Relaxed surfaces of FePd7 (Fm-3m)

Miller indices refer to the conventional cell with roughly a = 7.8 Å. A slab's termination, or an adsorbate's site, needn't be the most stable one. Unless it was free, the lattice is the bulk crystal's, which may come from another functional.

A (111) slab (2 Fe and 14 Pd atoms, net moment 11.3 μB), relaxed in RPBE with the first 8 atoms held:
16
Lattice="5.5937 0 0 -2.7969 4.8443 0 0 0 21.1309" pbc="T T F"
Pd 1.377 0.795 5.935
Pd 4.217 0.795 5.935
Pd 0 3.23 5.869
Pd 2.797 3.255 5.935
Fe 0 0 8.174
Pd 2.797 0 8.174
Pd -1.398 2.422 8.174
Pd 1.398 2.422 8.174
Pd 0 1.609 10.458
Pd 2.797 1.615 10.472
Pd -1.404 4.04 10.458
Pd 1.404 4.04 10.458
Fe 0 3.23 12.549
Pd 1.402 0.809 12.768
Pd 4.192 0.809 12.768
Pd 2.797 3.226 12.768

A (111) slab (2 Fe and 14 Pd atoms, net moment 11.4 μB), relaxed in RPBE with the first 8 atoms held:
16
Lattice="5.5937 0 0 -2.7969 4.8443 0 0 0 21.1309" pbc="T T F"
Pd 1.402 0.81 5.869
Pd 4.191 0.81 5.869
Pd 2.797 3.225 5.869
Fe 0 3.23 6.081
Pd 0 1.615 8.174
Pd 2.797 1.615 8.174
Pd -1.398 4.037 8.174
Pd 1.398 4.037 8.174
Pd -1.398 2.422 10.449
Pd 1.398 2.422 10.449
Pd 0 4.844 10.449
Fe 0 0 10.574
Pd 1.382 0.798 12.715
Pd 4.212 0.798 12.715
Pd 2.797 3.248 12.715
Pd 0 3.23 12.755

A (111) slab with C added as an adsorbate (1 C, 2 Fe and 14 Pd atoms, net moment 9.3 μB), relaxed in RPBE with the first 8 atoms held:
17
Lattice="5.5937 0 0 -2.7969 4.8443 0 0 0 21.1309" pbc="T T F"
Pd 1.402 0.81 5.869
Pd 4.191 0.81 5.869
Pd 2.797 3.225 5.869
Fe 0 3.23 6.081
Pd 0 1.615 8.174
Pd 2.797 1.615 8.174
Pd -1.398 4.037 8.174
Pd 1.398 4.037 8.174
Fe 0 0 10.41
Pd 1.399 2.42 10.475
Pd 4.195 2.42 10.475
Pd 0 4.843 10.476
Pd 1.411 0.812 12.783
Pd 4.182 0.812 12.783
Pd 0 3.227 12.772
Pd 2.797 3.212 12.781
C 2.797 4.841 13.742

A (111) slab with C added as an adsorbate (1 C, 2 Fe and 14 Pd atoms, net moment 8.4 μB), relaxed in RPBE with the first 8 atoms held:
17
Lattice="5.5937 0 0 -2.7969 4.8443 0 0 0 21.1309" pbc="T T F"
Pd 1.377 0.795 5.935
Pd 4.217 0.795 5.935
Pd 0 3.23 5.869
Pd 2.797 3.255 5.935
Fe 0 0 8.174
Pd 2.797 0 8.174
Pd -1.398 2.422 8.174
Pd 1.398 2.422 8.174
Pd -1.417 4.047 10.43
Pd -0.013 1.616 10.469
Pd 2.777 1.626 10.481
Pd 1.391 4.048 10.469
Fe 0.07 3.189 12.614
Pd 1.397 0.838 12.821
Pd 4.183 0.814 12.763
Pd 2.77 3.215 12.821
C -1.201 3.923 13.573

A (111) slab with C added as an adsorbate (1 C, 2 Fe and 14 Pd atoms, net moment 8.5 μB), relaxed in RPBE with the first 8 atoms held:
17
Lattice="5.5937 0 0 -2.7969 4.8443 0 0 0 21.1309" pbc="T T F"
Pd 1.377 0.795 5.935
Pd 4.217 0.795 5.935
Pd 0 3.23 5.869
Pd 2.797 3.255 5.935
Fe 0 0 8.174
Pd 2.797 0 8.174
Pd -1.398 2.422 8.174
Pd 1.398 2.422 8.174
Pd 0.01 1.608 10.45
Pd 2.806 1.609 10.476
Pd -1.4 4.038 10.484
Pd 1.409 4.032 10.45
Fe -0.023 3.243 12.641
Pd 4.237 0.783 12.748
Pd 1.435 0.742 12.848
Pd 2.871 3.23 12.848
C 1.257 2.504 13.601
